Relaxed point defects in Li4Ca4Si2S5 (R-3m)

Each is one defect in a periodic cell, named by the atoms that it adds and removes. Nearby atoms may have rearranged, and its site needn't be the most stable one. Unless it was free, the lattice is the bulk crystal's, which may come from another functional.

One S vacancy (Ca28Li28S34Si14), relaxed in r2SCAN:
104
Lattice="7.962 6.8953 0 -9.9525 3.4477 0 -11.943 -9.1937 21.3887" pbc="T T T"
Si -1.988 1.15 0.416
Si -7.945 4.606 0.413
Si -3.994 4.606 0.413
Si 0.001 4.595 0.406
Si 3.982 4.581 0.412
Si -1.99 8.047 0.406
Si 1.994 8.045 0.406
Ca -3.976 -0.01 2.407
Ca -5.969 3.413 2.385
Ca -9.943 3.457 2.407
Ca -2 3.45 2.407
Ca 1.962 3.465 2.385
Ca -3.949 6.915 2.385
Ca 0.001 6.896 2.407
S -1.992 -1.159 4.068
S -7.954 2.309 4.066
S -3.988 2.307 4.069
S 0.012 2.302 4.069
S -2.001 5.747 4.066
S 1.997 5.736 4.066
Ca -9.951 1.146 5.71
Ca -1.99 1.15 5.708
Ca -5.974 1.151 5.71
Ca -7.991 4.581 5.733
Ca -3.951 4.58 5.732
Ca 0.004 4.6 5.71
Ca 3.983 4.631 5.733
S -11.951 -0.005 7.371
S -7.961 0 7.386
S -3.98 0.002 7.386
S -9.953 3.448 7.386
S -1.989 3.447 7.386
S 2 3.444 7.371
S -5.972 3.458 7.371
Li -9.948 -1.146 8.227
Li -5.975 -1.147 8.227
Li -1.989 -1.149 8.228
Li -7.961 2.294 8.227
Li -3.981 2.298 8.228
Li 0 2.3 8.228
Li -5.971 5.747 8.221
Li -5.968 -3.448 9.864
Li -11.946 -0.002 9.864
Li -7.962 0 9.865
Li -3.981 -0.001 9.867
Li -9.951 3.448 9.867
Li -1.992 3.449 9.867
Li -5.972 3.451 9.864
S -5.971 -1.151 10.689
S -1.99 -1.15 10.688
S -13.934 -1.149 10.688
S -9.954 -1.148 10.689
S -7.961 2.299 10.689
S -3.982 2.299 10.688
S 0.001 2.3 10.688
Li -11.944 -2.298 11.528
Li -7.962 -2.298 11.527
Li -3.981 -2.299 11.528
Li -9.953 1.149 11.527
Li -5.972 1.149 11.527
Li -1.991 1.149 11.527
Li -7.962 4.597 11.528
Li -7.962 -4.597 13.165
Li -13.934 -1.149 13.165
Li -9.953 -1.149 13.165
Li -5.972 -1.15 13.165
Li -11.944 2.298 13.165
Li -7.962 2.298 13.166
Li -3.982 2.298 13.165
S -15.924 -2.298 13.996
S -11.944 -2.299 13.996
S -7.963 -2.298 13.996
S -3.982 -2.299 13.996
S -9.953 1.148 13.996
S -5.972 1.148 13.996
S -1.992 1.149 13.995
Ca -17.916 -3.448 15.672
Ca -13.934 -3.448 15.671
Ca -9.954 -3.448 15.671
Ca -5.973 -3.448 15.672
Ca -11.944 -0.001 15.671
Ca -7.963 -0.001 15.671
Ca -3.982 0 15.671
S -15.923 -4.598 17.321
S -11.945 -4.596 17.327
S -7.964 -4.596 17.32
S -13.933 -1.15 17.327
S -9.955 -1.151 17.327
S -5.973 -1.15 17.328
S -11.945 2.296 17.321
Ca -13.934 -5.747 18.975
Ca -9.954 -5.749 18.972
Ca -15.927 -2.298 18.971
Ca -11.945 -2.3 18.979
Ca -7.964 -2.299 18.974
Ca -3.982 -2.3 18.974
Ca -9.952 1.149 18.972
Si -15.924 -6.892 20.995
Si -11.94 -6.899 20.995
Si -9.951 -3.455 20.997
Si -5.976 -3.45 20.995
Si -17.916 -3.449 20.966
Si -13.943 -3.448 20.998
Si -11.94 0.004 20.997
